Relaxed structures from a DFT study of these cases:
- a Ga dangling bond (backed by three N) with added OH near the interface of Al2O3 on Al0.25Ga0.75N(0001)
- a Ga dangling bond (backed by three N) near the interface of Al2O3 on Al0.25Ga0.75N(0001)

They can include metastable forms and reference structures, such as a clean host or a free molecule. Learned potentials proposed many of the starting structures, and made any amorphous part.

A periodic cell (Al71Ga56H4N75O80), relaxed in r2SCAN:
286
Lattice="11.4785 0 0 -0.4415 11.47 0 -0.3357 -0.4538 23.5157" pbc="T T T"
N 3.491 0.893 0.02
N 5.576 3.183 0.043
N 8.72 2.402 0.149
N 2.528 4.006 0.124
N 10.945 4.801 0.115
N 7.84 5.5 0.068
N 0.798 10.096 0.064
N 0.353 1.689 0.197
N 4.707 6.295 0.208
N 6.917 8.597 0.187
N 6.533 0.168 0.316
N 1.731 7.087 0.277
N 10.037 7.848 0.327
N 3.943 9.331 0.259
N 9.111 10.926 0.333
Al 5.173 1.465 0.728
Ga 2.179 2.186 0.721
Ga 10.47 3.012 0.747
Ga 7.346 3.725 0.684
Ga 4.32 4.468 0.768
Ga 1.216 5.26 0.802
Ga 9.566 6.005 0.808
Ga 6.536 6.767 0.781
Al 3.481 7.577 0.847
Ga 2.562 10.63 0.759
Ga 10.954 11.346 0.806
Al 8.28 0.725 0.879
Ga 0.35 8.358 0.851
Ga 8.663 9.097 0.9
Al 5.661 9.841 0.859
N 5.165 1.401 2.673
N 2.147 2.178 2.698
N 10.509 2.979 2.703
N 7.392 3.735 2.687
N 4.308 4.499 2.728
N 6.515 6.808 2.736
N 3.39 7.568 2.734
N 5.654 9.902 2.747
N 2.545 10.678 2.721
N 10.942 11.381 2.75
N 8.233 0.692 2.759
N 1.233 5.314 2.756
N 9.606 6.024 2.763
N 0.388 8.316 2.792
N 8.718 9.1 2.817
Al 6.496 0.194 3.339
Al 3.436 0.941 3.333
Ga 0.36 1.708 3.349
Ga 5.631 3.203 3.315
Ga 2.541 3.985 3.34
Ga 3.862 9.373 3.345
Ga 8.728 2.485 3.35
Ga 10.944 4.757 3.374
Ga 7.825 5.513 3.353
Ga 4.745 6.292 3.351
Al 1.675 7.054 3.374
Ga 10.063 7.816 3.38
Ga 6.945 8.589 3.402
Ga 0.803 10.124 3.394
Ga 9.157 10.902 3.39
N 6.516 0.192 5.243
N 3.399 0.908 5.252
N 0.309 1.734 5.308
N 8.778 2.49 5.313
N 5.636 3.227 5.274
N 2.537 3.989 5.294
N 10.923 4.721 5.335
N 7.806 5.561 5.307
N 4.788 6.328 5.309
N 1.659 7.049 5.273
N 10.03 7.852 5.332
N 3.832 9.4 5.298
N 0.821 10.139 5.341
N 9.166 10.853 5.347
N 6.983 8.576 5.354
Ga 8.28 0.696 5.923
Ga 5.167 1.445 5.896
Ga 2.093 2.204 5.941
Al 10.504 2.974 5.937
Ga 7.405 3.751 5.903
Ga 4.313 4.52 5.887
Ga 1.218 5.269 5.946
Ga 9.601 6.039 5.915
Al 6.523 6.82 5.904
Ga 3.423 7.594 5.914
Ga 0.342 8.34 5.935
Al 8.728 9.098 5.924
Ga 5.625 9.879 5.908
Al 2.546 10.645 5.924
Ga 11.387 -0.068 5.954
N 5.151 1.465 7.849
N 10.502 2.926 7.845
N 4.265 4.513 7.829
N 6.527 6.828 7.792
N 8.748 9.111 7.822
N 2.563 10.624 7.827
N -0.059 -0.034 7.915
N 8.282 0.729 7.896
N 2.054 2.243 7.92
N 7.427 3.727 7.853
N 1.25 5.244 7.922
N 9.614 6.029 7.859
N 3.428 7.641 7.868
N 0.344 8.334 7.886
N 5.577 9.889 7.859
Al 8.748 2.497 8.43
Ga 5.624 3.256 8.437
Ga 4.754 6.316 8.412
Ga 6.956 8.634 8.438
Ga 6.481 0.206 8.48
Ga 3.388 0.94 8.514
Al 0.327 1.707 8.539
Al 2.568 3.986 8.476
Ga 10.908 4.739 8.501
Ga 7.833 5.545 8.46
Ga 1.676 7.07 8.506
Ga 10.055 7.809 8.503
Al 3.85 9.394 8.473
Ga 0.806 10.112 8.54
Ga 9.201 10.891 8.48
N 8.777 2.535 10.31
N 4.764 6.299 10.331
N 5.598 3.291 10.373
N 2.647 3.995 10.385
N 7.807 5.566 10.405
N 6.932 8.72 10.373
N 3.853 9.436 10.373
N 9.21 10.9 10.443
N 6.454 0.225 10.46
N 3.366 0.908 10.486
N 0.298 1.699 10.487
N 10.878 4.72 10.471
N 1.69 7.051 10.481
N 10.058 7.785 10.451
N 0.844 10.068 10.508
Ga 8.281 0.741 10.837
Ga 7.392 3.758 10.939
Ga 1.234 5.22 10.892
Ga 5.117 1.542 11.04
Al 4.373 4.582 10.982
Ga 6.499 6.884 10.961
Ga 3.491 7.616 10.977
Ga 8.739 9.118 11.001
Al 5.591 9.923 10.998
Ga 2.078 2.248 11.073
Al 10.463 2.957 11.055
Ga 0.337 8.277 11.148
Al 2.549 10.618 11.122
Ga -0.061 -0.156 11.197
Ga 9.539 6.028 11.159
O 8.441 1.057 12.643
O 4.716 4.776 12.739
O 1.179 5.009 12.719
O 6.601 7.363 12.726
O 5.347 9.93 12.742
O 7.314 3.455 12.766
O 3.872 7.493 12.78
O 9.045 9.007 12.833
O 4.736 2.027 12.863
O 10.436 2.992 12.865
O 2.591 10.796 12.917
O 1.868 2.433 12.993
O 9.016 6.143 12.979
O 0.224 7.89 13.047
O -0.252 10.745 13.002
H 8.581 0.27 13.177
Al 5.69 3.409 13.625
Al 8.162 7.661 13.565
Al 8.742 2.687 13.696
Al 0.503 3.586 13.679
Al 5.32 8.297 13.704
Al 3.973 6.037 13.8
Al 0.828 6.385 13.783
Al 4.168 10.751 13.85
Al 3.315 2.186 13.995
Al 10.568 9.199 13.965
Al 1.133 11.173 14.199
O -0.363 5.329 14.581
Al 9.321 5.656 14.74
O 2.394 6.192 14.657
O 4.124 3.576 14.835
O 6.962 8.558 14.768
O 5.551 0.392 14.862
O 5.097 6.77 14.914
O 4.237 9.308 14.869
O 3.097 0.701 15.003
O 8.726 1.318 14.956
O 8.996 3.91 14.965
O 9.613 7.594 14.972
O 0.439 0.8 15.113
O 6.641 2.886 15.095
O 0.739 9.658 15.127
O 9.445 10.191 15.147
Al 10.195 0.417 15.434
O 0.872 3.352 15.415
Al 7.025 1.096 15.531
O 7.526 5.834 15.483
Al 7.977 9.525 15.892
Al 6.51 7.205 16.007
Al 7.519 4.113 16.134
Al -0.117 4.737 16.328
Al 4.502 0.755 16.381
Al 2.346 6.361 16.427
O 7.213 10.955 16.496
Al 0.596 1.934 16.598
Al 4.35 3.881 16.577
Al 4.034 9.032 16.562
O 2.513 8.109 16.741
O 9.74 5.662 16.793
Al 0.99 9.121 16.779
O 0.722 6.156 16.866
Al 9.664 7.449 16.888
O 10.425 1.176 16.971
O 7.99 8.118 16.982
O 6.128 1.339 17.107
O 3.807 2.285 17.124
O 5.937 4.435 17.21
O 5.312 7.941 17.22
O 3.262 5.126 17.29
O 10.803 8.781 17.293
O 3.946 10.658 17.316
O -0.202 3.406 17.557
O 8.496 3.681 17.639
Al 7.146 0.289 17.996
O 1.553 1.341 18.044
Al 9.618 2.376 17.977
O 1.566 9.811 18.372
Al 9.077 5.235 18.539
O 8.476 1.12 18.686
Al 3.256 2.233 18.81
O 9.731 7.099 18.842
Al 5.068 7.577 18.942
Al 5.892 4.541 19.029
Al 10.277 9.207 18.969
Al 1.528 -0.086 19.13
O 5.892 10.696 19.139
O 2.104 3.602 19.217
Al 2.928 5.224 19.244
O 8.68 10.015 19.193
Al 4.082 10.562 19.236
O -0.624 10.915 19.217
O 4.652 5.914 19.301
O 3.74 8.722 19.272
Al 0.279 3.368 19.35
O 1.682 6.559 19.353
O 3.416 0.526 19.493
O 10.553 2.076 19.522
O 4.787 3.193 19.523
O 10.637 4.838 19.495
Al 1.941 8.361 19.527
Al 9.855 0.395 19.567
O 7.529 5.108 19.562
Al -0.188 6.568 19.687
Al 7.114 9.587 19.726
O 6.496 7.997 19.808
O 0.113 8.421 19.949
O 1.589 -0.344 21.035
O 6.704 1.987 21.22
O 0.546 3.536 21.228
O 3.039 5.047 21.177
O 3.979 10.521 21.209
O 9.288 0.519 21.294
O 2.038 8.581 21.349
O 3.402 2.211 21.434
Al 5.221 2.855 21.407
O 5.789 4.676 21.427
O 8.924 3.764 21.474
Al 7.584 5.042 21.505
O 10.811 6.286 21.455
O 7.241 9.662 21.497
Al 3.189 0.381 21.556
O 8.014 6.836 21.602
O 4.818 7.555 21.602
O 10.019 9.193 21.623
Al 0.467 9.517 21.63
Al 10.583 4.465 21.713
Al 8.327 2.032 21.764
Al 2.237 3.563 21.757
Al 6.619 7.985 21.757
Al 4.465 5.811 21.856
Al 3.661 8.914 21.909
Al 9.623 7.456 22.015
Al 8.745 10.391 22.03
H 0.012 1.212 22.691
H 6.223 -0.302 22.805
H 1.361 6.655 22.772

A periodic cell (Al71Ga56H4N75O80, charge +1, net moment 1 μB), relaxed in r2SCAN:
286
Lattice="11.4785 0 0 -0.4415 11.47 0 -0.3357 -0.4538 23.5157" pbc="T T T"
N 3.506 0.892 0.022
N 2.538 3.998 0.121
N 10.942 4.786 0.098
N 7.842 5.489 0.07
N 0.799 10.092 0.055
N 0.368 1.679 0.195
N 8.728 2.39 0.17
N 4.707 6.288 0.209
N 6.922 8.579 0.185
N 3.948 9.327 0.248
N 6.54 0.143 0.332
N 1.732 7.078 0.268
N 10.038 7.843 0.314
N 9.114 10.919 0.332
N 5.612 3.161 0.462
Ga 2.187 2.176 0.736
Al 5.162 1.359 0.818
Ga 10.491 2.998 0.752
Ga 7.446 3.741 0.77
Ga 4.271 4.517 0.83
Ga 1.207 5.255 0.796
Ga 9.578 6.006 0.804
Ga 6.542 6.759 0.792
Al 3.478 7.58 0.846
Ga 0.35 8.352 0.844
Ga 2.558 10.615 0.755
Ga 10.956 11.336 0.809
Al 8.286 0.708 0.899
Ga 8.667 9.087 0.901
Al 5.668 9.814 0.866
N 5.167 1.367 2.727
N 2.156 2.168 2.704
N 10.518 2.967 2.704
N 7.415 3.728 2.739
N 1.236 5.302 2.748
N 6.52 6.794 2.741
N 3.394 7.559 2.73
N 2.548 10.668 2.716
N 10.948 11.37 2.749
N 8.239 0.679 2.773
N 4.306 4.496 2.766
N 9.612 6.015 2.757
N 0.392 8.305 2.784
N 8.723 9.088 2.815
N 5.659 9.886 2.751
Ga 5.638 3.189 3.34
Al 6.512 0.165 3.371
Al 3.427 0.922 3.362
Ga 0.365 1.695 3.357
Ga 8.75 2.462 3.379
Ga 2.53 3.974 3.362
Ga 10.947 4.748 3.38
Ga 7.839 5.518 3.379
Ga 4.75 6.298 3.373
Al 1.678 7.045 3.373
Ga 10.071 7.807 3.383
Ga 6.953 8.577 3.411
Ga 3.864 9.364 3.352
Ga 0.806 10.111 3.396
Ga 9.166 10.886 3.399
N 6.524 0.177 5.261
N 3.399 0.896 5.266
N 0.314 1.724 5.31
N 8.787 2.476 5.328
N 5.641 3.216 5.286
N 2.539 3.979 5.304
N 10.927 4.711 5.335
N 7.812 5.554 5.32
N 4.793 6.321 5.319
N 1.663 7.038 5.268
N 10.035 7.841 5.33
N 3.836 9.39 5.299
N 0.826 10.127 5.339
N 9.173 10.84 5.35
N 6.989 8.564 5.357
Ga 8.289 0.68 5.939
Ga 5.172 1.431 5.908
Al 10.513 2.964 5.947
Ga 7.413 3.741 5.914
Ga 4.316 4.511 5.897
Ga 9.61 6.031 5.926
Al 6.529 6.813 5.917
Ga 3.423 7.586 5.921
Ga 0.347 8.329 5.938
Al 8.735 9.086 5.93
Ga 5.629 9.863 5.921
Al 2.548 10.632 5.934
Ga -0.086 -0.08 5.959
Ga 2.095 2.193 5.955
Ga 1.22 5.262 5.954
N 10.51 2.917 7.849
N 4.27 4.503 7.832
N 6.532 6.819 7.797
N 8.752 9.101 7.823
N 2.567 10.612 7.831
N -0.054 -0.044 7.915
N 8.288 0.717 7.903
N 5.157 1.454 7.854
N 2.059 2.234 7.925
N 7.434 3.717 7.857
N 1.255 5.236 7.923
N 9.621 6.02 7.863
N 3.43 7.632 7.868
N 0.349 8.324 7.884
N 5.582 9.877 7.865
Al 8.756 2.487 8.433
Ga 5.63 3.245 8.438
Ga 4.757 6.309 8.413
Ga 6.962 8.624 8.445
Ga 6.487 0.194 8.485
Ga 3.393 0.928 8.517
Al 0.332 1.696 8.542
Al 2.572 3.977 8.479
Ga 10.914 4.73 8.505
Ga 7.839 5.536 8.463
Ga 1.679 7.061 8.509
Ga 10.061 7.801 8.506
Al 3.853 9.383 8.478
Ga 0.809 10.102 8.541
Ga 9.208 10.879 8.484
N 8.785 2.526 10.31
N 4.766 6.294 10.327
N 5.606 3.281 10.37
N 2.652 3.987 10.385
N 7.812 5.558 10.405
N 10.063 7.78 10.45
N 6.936 8.71 10.376
N 3.856 9.425 10.372
N 9.215 10.89 10.443
N 6.461 0.214 10.463
N 3.371 0.899 10.485
N 0.302 1.689 10.486
N 10.885 4.713 10.471
N 1.693 7.043 10.48
N 0.845 10.06 10.505
Ga 8.288 0.731 10.836
Ga 7.4 3.749 10.931
Ga 1.241 5.213 10.891
Ga 5.123 1.531 11.032
Al 10.471 2.949 11.049
Al 4.381 4.575 10.971
Ga 6.5 6.873 10.96
Ga 3.494 7.606 10.977
Ga 8.742 9.11 11
Al 5.594 9.912 10.996
Ga 2.082 2.238 11.066
Ga 9.546 6.023 11.15
Ga 0.341 8.271 11.146
Al 2.551 10.608 11.114
Ga -0.059 -0.165 11.197
O 8.47 1.045 12.641
O 4.739 4.778 12.721
O 1.191 5.005 12.721
O 6.593 7.351 12.726
O 5.342 9.916 12.738
O 7.33 3.442 12.757
O 3.864 7.477 12.781
O 9.038 9.001 12.834
O 4.744 2.02 12.854
O 10.449 2.99 12.86
O 2.583 10.781 12.907
O 1.867 2.423 12.988
O 9.025 6.15 12.967
O 0.228 7.89 13.044
O -0.258 10.736 13.002
H 8.607 0.253 13.169
Al 5.699 3.409 13.597
Al 8.15 7.654 13.559
Al 8.762 2.68 13.679
Al 0.514 3.579 13.668
Al 5.309 8.286 13.697
Al 3.975 6.017 13.797
Al 0.838 6.388 13.774
Al 4.16 10.741 13.835
Al 3.32 2.179 13.973
Al 10.561 9.187 13.961
Al 1.129 11.163 14.188
O -0.352 5.344 14.585
Al 9.337 5.666 14.711
O 2.395 6.192 14.662
O 5.561 0.379 14.842
O 4.108 3.598 14.79
O 6.954 8.557 14.763
O 9.011 3.915 14.946
O 5.092 6.759 14.915
O 4.224 9.302 14.862
O 3.104 0.686 14.976
O 8.727 1.328 14.957
O 9.629 7.599 14.969
O 0.43 0.792 15.113
O 6.632 2.892 15.083
O 0.74 9.658 15.133
O 9.439 10.185 15.146
Al 10.183 0.407 15.431
O 0.857 3.348 15.412
O 7.551 5.854 15.435
Al 7.024 1.105 15.513
Al 7.968 9.522 15.885
Al 6.509 7.2 15.99
Al 7.54 4.129 16.08
Al 4.509 0.738 16.338
Al -0.123 4.735 16.323
Al 2.338 6.36 16.426
Al 4.349 3.891 16.519
O 7.217 10.959 16.49
Al 0.566 1.93 16.573
Al 4.026 9.028 16.55
O 9.739 5.665 16.801
O 2.504 8.107 16.76
Al 0.987 9.132 16.784
O 0.726 6.133 16.897
Al 9.665 7.455 16.873
O 10.408 1.165 16.977
O 3.791 2.283 17.029
O 7.989 8.113 16.977
O 6.117 1.339 17.091
O 5.94 4.504 17.101
O 5.312 7.951 17.211
O 3.262 5.114 17.281
O 10.803 8.783 17.307
O 3.933 10.66 17.306
O -0.215 3.399 17.555
O 8.476 3.689 17.624
Al 7.14 0.29 17.977
O 1.548 1.32 18.015
Al 9.602 2.379 17.972
O 1.568 9.825 18.384
Al 9.075 5.243 18.528
Al 3.14 2.191 18.65
O 8.447 1.14 18.701
Al 5.907 4.626 18.878
O 9.727 7.1 18.855
Al 5.067 7.601 18.931
Al 10.261 9.197 18.982
Al 1.508 -0.092 19.148
O 5.881 10.714 19.135
O 2.104 3.58 19.198
Al 2.931 5.219 19.211
O 8.666 10.029 19.19
Al 4.069 10.575 19.217
O 4.813 3.239 19.324
Al 0.266 3.367 19.347
O 4.662 5.929 19.27
O 3.738 8.733 19.275
O -0.637 10.912 19.25
O 1.687 6.552 19.359
O 3.423 0.578 19.493
O 10.549 2.07 19.519
O 10.622 4.826 19.509
O 7.504 5.112 19.546
Al 1.941 8.358 19.523
Al 9.832 0.397 19.568
Al -0.186 6.566 19.686
Al 7.1 9.603 19.729
O 6.493 8.008 19.805
O 0.116 8.42 19.951
O 1.613 -0.319 21.042
Al 5.2 2.891 21.017
O 3.057 5.032 21.142
O 0.565 3.531 21.222
O 3.985 10.529 21.195
O 9.24 0.524 21.295
O 2.042 8.59 21.343
O 6.608 1.983 21.363
O 3.537 2.261 21.481
O 8.894 3.741 21.463
O 5.756 4.609 21.454
Al 7.561 5.023 21.506
O 10.807 6.276 21.453
O 7.229 9.66 21.501
Al 3.231 0.397 21.557
O 8.001 6.814 21.598
O 4.817 7.537 21.599
O 10.007 9.191 21.61
Al 0.471 9.523 21.623
Al 10.574 4.45 21.69
Al 8.289 2.024 21.794
Al 2.261 3.566 21.757
Al 6.617 7.978 21.752
Al 4.462 5.795 21.86
Al 3.668 8.914 21.895
Al 9.616 7.448 22.002
Al 8.736 10.388 22.031
H 0.031 1.204 22.689
H 6.212 -0.312 22.821
H 1.359 6.651 22.763

A periodic cell (Al71Ga56H4N75O80, charge +2), relaxed in r2SCAN:
286
Lattice="11.4785 0 0 -0.4415 11.47 0 -0.3357 -0.4538 23.5157" pbc="T T T"
N 3.506 0.891 0.024
N 2.544 3.997 0.127
N 10.946 4.786 0.099
N 7.845 5.489 0.095
N 0.801 10.091 0.056
N 0.367 1.679 0.194
N 8.726 2.392 0.17
N 4.712 6.282 0.222
N 6.924 8.577 0.192
N 3.949 9.323 0.25
N 6.54 0.144 0.332
N 1.735 7.077 0.27
N 10.04 7.841 0.319
N 9.116 10.916 0.333
N 5.614 3.162 0.419
Ga 2.189 2.174 0.729
Ga 10.491 3 0.743
Ga 7.414 3.726 0.741
Al 5.171 1.385 0.797
Ga 4.297 4.489 0.815
Ga 1.214 5.253 0.791
Ga 9.584 6.004 0.803
Ga 6.542 6.758 0.792
Al 3.481 7.577 0.846
Ga 0.354 8.351 0.84
Ga 2.562 10.615 0.751
Ga 10.959 11.335 0.802
Al 8.287 0.705 0.89
Ga 8.671 9.087 0.898
Al 5.666 9.817 0.862
N 5.168 1.37 2.726
N 2.154 2.168 2.702
N 10.517 2.969 2.701
N 7.408 3.729 2.745
N 1.235 5.303 2.748
N 3.395 7.56 2.734
N 2.548 10.667 2.716
N 10.948 11.371 2.746
N 8.24 0.68 2.769
N 4.307 4.494 2.778
N 9.613 6.017 2.76
N 6.519 6.798 2.751
N 0.392 8.306 2.783
N 8.724 9.09 2.816
N 5.659 9.887 2.751
Ga 5.633 3.182 3.33
Ga 3.863 9.366 3.348
Al 6.513 0.165 3.361
Al 3.426 0.921 3.353
Ga 0.367 1.693 3.35
Ga 8.756 2.457 3.365
Ga 2.525 3.973 3.353
Ga 10.949 4.748 3.374
Ga 7.842 5.52 3.369
Ga 4.746 6.299 3.367
Al 1.678 7.045 3.37
Ga 10.074 7.811 3.377
Ga 6.953 8.583 3.407
Ga 0.807 10.112 3.391
Ga 9.17 10.887 3.392
N 6.521 0.18 5.256
N 3.397 0.899 5.263
N 0.311 1.726 5.305
N 8.782 2.481 5.32
N 5.64 3.218 5.285
N 2.539 3.982 5.302
N 10.927 4.714 5.331
N 7.812 5.554 5.317
N 4.791 6.32 5.32
N 1.661 7.041 5.268
N 10.034 7.845 5.328
N 3.834 9.392 5.298
N 0.823 10.131 5.336
N 9.17 10.845 5.346
N 6.986 8.569 5.355
Ga 8.285 0.682 5.931
Ga 5.167 1.429 5.904
Ga 2.092 2.193 5.95
Al 10.512 2.968 5.94
Ga 7.409 3.742 5.91
Ga 4.313 4.511 5.895
Ga 9.613 6.036 5.919
Al 6.527 6.818 5.909
Ga 3.419 7.59 5.918
Ga 0.346 8.335 5.934
Al 8.733 9.091 5.925
Ga 5.625 9.865 5.916
Al 2.544 10.634 5.931
Ga 11.39 -0.077 5.955
Ga 1.219 5.266 5.951
N 5.153 1.456 7.849
N 10.506 2.92 7.843
N 4.267 4.505 7.83
N 6.529 6.821 7.794
N 8.749 9.104 7.82
N 2.564 10.616 7.827
N -0.057 -0.042 7.911
N 8.285 0.72 7.895
N 2.055 2.236 7.919
N 7.43 3.721 7.853
N 1.251 5.238 7.919
N 9.617 6.024 7.858
N 3.428 7.633 7.865
N 0.346 8.327 7.88
N 5.58 9.881 7.861
Al 8.755 2.488 8.431
Ga 5.628 3.246 8.44
Ga 4.754 6.31 8.413
Ga 6.961 8.627 8.443
Ga 6.486 0.197 8.485
Ga 3.389 0.931 8.517
Al 0.329 1.698 8.542
Al 2.567 3.977 8.479
Ga 10.912 4.731 8.504
Ga 7.838 5.538 8.464
Ga 1.676 7.063 8.509
Ga 10.06 7.806 8.506
Al 3.849 9.386 8.478
Ga 0.806 10.105 8.542
Ga 9.207 10.883 8.483
N 8.779 2.528 10.305
N 4.763 6.295 10.325
N 5.601 3.284 10.367
N 2.647 3.989 10.382
N 7.808 5.562 10.402
N 10.059 7.782 10.447
N 6.932 8.714 10.373
N 3.852 9.428 10.37
N 9.211 10.893 10.439
N 6.457 0.218 10.457
N 3.366 0.902 10.481
N 0.298 1.692 10.483
N 10.879 4.717 10.467
N 1.69 7.046 10.476
N 0.84 10.062 10.502
Ga 8.282 0.735 10.84
Ga 7.395 3.751 10.935
Ga 1.237 5.216 10.893
Ga 5.116 1.534 11.038
Al 4.374 4.575 10.976
Ga 6.495 6.875 10.965
Ga 3.489 7.611 10.982
Ga 8.739 9.114 11.006
Al 5.586 9.917 11.002
Ga 2.077 2.241 11.074
Al 10.466 2.95 11.053
Al 2.546 10.61 11.118
Ga -0.063 -0.162 11.203
Ga 9.543 6.026 11.158
Ga 0.338 8.274 11.153
O 8.463 1.047 12.641
O 4.738 4.781 12.721
O 1.189 5.008 12.718
O 6.596 7.362 12.722
O 5.338 9.924 12.739
O 7.325 3.445 12.756
O 3.867 7.48 12.779
O 9.041 9 12.832
O 4.739 2.023 12.852
O 10.443 2.992 12.858
O 2.58 10.781 12.905
O 1.864 2.427 12.988
O 9.022 6.149 12.967
O 0.227 7.887 13.04
O -0.258 10.737 13
H 8.598 0.258 13.173
Al 5.696 3.409 13.604
Al 8.154 7.657 13.569
Al 8.756 2.68 13.686
Al 0.507 3.586 13.675
Al 5.31 8.295 13.704
Al 3.976 6.021 13.799
Al 0.839 6.387 13.779
Al 4.154 10.749 13.844
Al 3.315 2.179 13.979
Al 10.564 9.188 13.97
Al 1.129 11.161 14.192
O -0.352 5.334 14.58
Al 9.337 5.662 14.719
O 2.397 6.191 14.662
O 5.563 0.383 14.846
O 4.112 3.595 14.792
O 6.956 8.56 14.765
O 9.01 3.913 14.948
O 5.097 6.764 14.911
O 4.223 9.305 14.864
O 3.108 0.679 14.973
O 8.73 1.324 14.955
O 9.629 7.597 14.965
O 0.433 0.788 15.118
O 6.639 2.889 15.08
O 0.735 9.651 15.128
O 9.439 10.184 15.146
Al 10.186 0.407 15.437
O 0.861 3.346 15.414
O 7.549 5.853 15.436
Al 7.028 1.102 15.519
Al 7.969 9.524 15.891
Al 6.512 7.201 15.994
Al 7.539 4.127 16.085
Al 4.514 0.739 16.347
Al -0.118 4.734 16.325
Al 2.34 6.361 16.427
Al 4.346 3.89 16.524
O 7.22 10.961 16.497
Al 0.571 1.929 16.58
Al 4.029 9.029 16.554
O 9.741 5.662 16.793
O 2.507 8.107 16.758
Al 0.987 9.127 16.783
O 0.724 6.14 16.887
Al 9.667 7.452 16.877
O 10.41 1.166 16.981
O 3.793 2.282 17.038
O 7.992 8.111 16.977
O 6.121 1.342 17.096
O 5.939 4.494 17.107
O 5.313 7.947 17.213
O 3.261 5.114 17.284
O 10.803 8.782 17.305
O 3.938 10.659 17.311
O -0.21 3.401 17.56
O 8.48 3.689 17.626
Al 7.141 0.291 17.985
O 1.552 1.325 18.024
Al 9.604 2.379 17.977
O 1.569 9.821 18.382
Al 9.08 5.24 18.526
O 8.45 1.14 18.708
Al 3.153 2.191 18.666
Al 5.906 4.61 18.885
O 9.728 7.088 18.851
Al 5.069 7.593 18.932
Al 10.268 9.203 18.979
Al 1.514 -0.094 19.148
O 5.885 10.709 19.139
O 2.11 3.58 19.209
Al 2.932 5.219 19.217
O 8.671 10.025 19.199
Al 4.074 10.57 19.221
O -0.632 10.913 19.247
Al 0.273 3.362 19.35
O 4.665 5.921 19.277
O 3.742 8.727 19.281
O 4.819 3.228 19.352
O 1.687 6.55 19.358
O 3.425 0.569 19.497
O 10.55 2.07 19.524
O 10.625 4.821 19.518
O 7.506 5.106 19.546
Al 1.943 8.355 19.523
Al 9.838 0.396 19.569
Al -0.184 6.564 19.687
Al 7.103 9.596 19.73
O 6.495 8 19.81
O 0.114 8.418 19.95
O 1.612 -0.326 21.044
Al 5.201 2.885 21.06
O 0.567 3.526 21.229
O 3.059 5.032 21.153
O 3.988 10.524 21.201
O 9.251 0.52 21.3
O 6.626 1.973 21.343
O 2.041 8.583 21.345
O 3.524 2.252 21.478
O 8.898 3.743 21.469
O 5.767 4.613 21.464
Al 7.566 5.02 21.479
O 10.811 6.277 21.456
O 7.232 9.652 21.506
Al 3.228 0.391 21.554
O 8.002 6.804 21.609
O 4.82 7.531 21.609
O 10.012 9.185 21.618
Al 0.472 9.519 21.62
Al 10.579 4.451 21.683
Al 8.303 2.021 21.786
Al 2.262 3.563 21.755
Al 6.617 7.972 21.751
Al 4.465 5.792 21.866
Al 3.667 8.909 21.893
Al 9.619 7.445 22.004
Al 8.739 10.382 22.028
H 0.032 1.203 22.687
H 6.212 -0.314 22.821
H 1.365 6.651 22.764
